Relaxed surfaces of HfZr4C4 (C2/m)

Miller indices refer to the conventional cell with roughly a = 11.0 Å, b = 3.3 Å, c = 8.1 Å, beta = 119.5°. A slab's termination, or an adsorbate's site, needn't be the most stable one. Unless it was free, the lattice is the bulk crystal's, which may come from another functional.

A (101) slab (16 C, 4 Hf and 16 Zr atoms), relaxed in r2SCAN:
36
Lattice="3.3359 0 0 0 16.6324 0 0 0 22.1619" pbc="T T F"
Zr 0 13.258 7.539
C 1.668 5.037 7.59
C 1.668 8.407 7.616
C 1.668 11.705 7.556
C 1.668 15.027 7.551
Zr 0 16.496 7.62
Zr 0 3.588 7.694
Zr 0 6.784 7.68
Hf 0 10.033 7.684
C 0 0.002 9.853
C 0 3.412 9.91
C 0 6.726 9.923
Zr 1.668 8.359 9.881
C 0 10.078 9.902
Zr 1.668 11.589 9.923
Zr 1.668 15.102 9.911
Zr 1.668 1.74 9.957
Hf 1.668 5.081 9.972
Hf 0 0.019 12.19
Zr 0 3.359 12.205
Zr 0 10.143 12.239
C 1.668 15.006 12.239
C 1.668 1.688 12.252
C 1.668 5.097 12.309
Zr 0 6.63 12.251
C 1.668 11.654 12.26
Zr 0 13.373 12.281
Zr 1.668 1.511 14.468
Zr 1.668 5.235 14.542
Hf 1.668 11.699 14.478
C 0 13.324 14.546
Zr 1.668 14.948 14.482
C 0 0.063 14.572
C 0 6.705 14.611
Zr 1.668 8.474 14.623
C 0 10.027 14.606

A (101) slab with F added as an adsorbate (32 C, 1 F, 8 Hf and 32 Zr atoms), relaxed in r2SCAN with the first 36 atoms held:
73
Lattice="6.6717 0 0 0 16.6324 0 0 0 22.1619" pbc="T T F"
C 1.668 5.037 6.34
C 5.004 5.037 6.34
C 1.668 11.705 6.306
C 5.004 11.705 6.306
Zr 0 13.258 6.289
Zr 3.336 13.258 6.289
C 1.668 15.027 6.301
C 5.004 15.027 6.301
Zr 0 3.588 6.444
Zr 3.336 3.588 6.444
Zr 0 6.784 6.43
Zr 3.336 6.784 6.43
C 1.668 8.407 6.366
C 5.004 8.407 6.366
Hf 0 10.033 6.434
Hf 3.336 10.033 6.434
Zr 0 16.496 6.37
Zr 3.336 16.496 6.37
C 0 0.002 8.603
C 3.336 0.002 8.603
Zr 1.668 8.359 8.631
Zr 5.004 8.359 8.631
Zr 1.668 1.74 8.707
Zr 5.004 1.74 8.707
C 0 3.412 8.66
C 3.336 3.412 8.66
Hf 1.668 5.081 8.722
Hf 5.004 5.081 8.722
C 0 6.726 8.673
C 3.336 6.726 8.673
C 0 10.078 8.652
C 3.336 10.078 8.652
Zr 1.668 11.589 8.673
Zr 5.004 11.589 8.673
Zr 1.668 15.102 8.661
Zr 5.004 15.102 8.661
Hf 3.344 0.029 10.945
Hf 6.664 0.029 10.945
Zr 0.005 3.355 10.941
Zr 3.331 3.355 10.941
C 1.668 1.681 10.989
C 5.004 1.702 11.002
C 1.668 5.109 11.046
Zr 3.352 6.616 11.007
Zr 6.656 6.616 11.007
Zr 3.337 10.141 10.99
Zr 6.671 10.141 10.99
C 1.668 11.652 11.015
C 5.004 11.653 11.016
Zr 3.337 13.374 11.037
Zr 6.67 13.374 11.037
C 1.668 15.004 10.988
C 5.004 15.012 10.996
C 5.004 5.076 11.055
Zr 1.668 1.506 13.198
Hf 1.668 11.694 13.231
Hf 5.004 11.692 13.232
Zr 1.668 14.951 13.237
Zr 5.004 14.962 13.238
C 3.343 0.082 13.322
C 6.665 0.082 13.322
Zr 5.004 1.579 13.266
Zr 5.004 5.141 13.329
Zr 1.668 5.243 13.277
C 0.002 13.33 13.297
C 3.334 13.33 13.297
C 3.343 6.677 13.363
C 6.664 6.677 13.363
Zr 5.004 8.45 13.384
Zr 1.668 8.465 13.362
C 0 10.02 13.357
C 3.336 10.02 13.357
F 5.007 3.346 14.582

A (101) slab with F added as an adsorbate (32 C, 1 F, 8 Hf and 32 Zr atoms), relaxed in r2SCAN with the first 36 atoms held:
73
Lattice="6.6717 0 0 0 16.6324 0 0 0 22.1619" pbc="T T F"
C 1.668 5.037 6.34
C 5.004 5.037 6.34
C 1.668 11.705 6.306
C 5.004 11.705 6.306
Zr 0 13.258 6.289
Zr 3.336 13.258 6.289
C 1.668 15.027 6.301
C 5.004 15.027 6.301
Zr 0 3.588 6.444
Zr 3.336 3.588 6.444
Zr 0 6.784 6.43
Zr 3.336 6.784 6.43
C 1.668 8.407 6.366
C 5.004 8.407 6.366
Hf 0 10.033 6.434
Hf 3.336 10.033 6.434
Zr 0 16.496 6.37
Zr 3.336 16.496 6.37
C 0 0.002 8.603
C 3.336 0.002 8.603
Zr 1.668 8.359 8.631
Zr 5.004 8.359 8.631
Zr 1.668 1.74 8.707
Zr 5.004 1.74 8.707
C 0 3.412 8.66
C 3.336 3.412 8.66
Hf 1.668 5.081 8.722
Hf 5.004 5.081 8.722
C 0 6.726 8.673
C 3.336 6.726 8.673
C 0 10.078 8.652
C 3.336 10.078 8.652
Zr 1.668 11.589 8.673
Zr 5.004 11.589 8.673
Zr 1.668 15.102 8.661
Zr 5.004 15.102 8.661
Hf 0 0.019 10.939
Hf 3.336 0.016 10.935
Zr 0 3.358 10.914
Zr 3.336 3.361 10.946
C 1.662 1.695 11.01
C 5.01 1.695 11.01
Zr 0 6.636 11.004
Zr 3.336 6.637 11
Zr 0 10.143 10.986
Zr 3.336 10.14 10.985
C 1.668 11.652 11.013
C 5.004 11.652 11.013
Zr 0 13.371 11.035
Zr 3.336 13.369 11.034
C 1.669 15.006 10.99
C 5.003 15.006 10.99
C 1.662 5.088 11.06
C 5.01 5.088 11.06
Zr 1.677 1.502 13.212
Zr 4.994 1.502 13.212
Hf 1.667 11.692 13.23
Hf 5.004 11.692 13.23
Zr 1.671 14.946 13.234
Zr 5.001 14.946 13.234
C 0 0.072 13.323
C 3.336 0.067 13.336
Zr 1.678 5.248 13.288
Zr 4.994 5.248 13.288
C 0 13.327 13.301
C 3.336 13.328 13.296
C 0 6.688 13.381
C 3.336 6.698 13.385
Zr 1.672 8.469 13.357
Zr 5 8.469 13.357
C 0 10.029 13.36
C 3.336 10.032 13.361
F 0 3.368 13.55
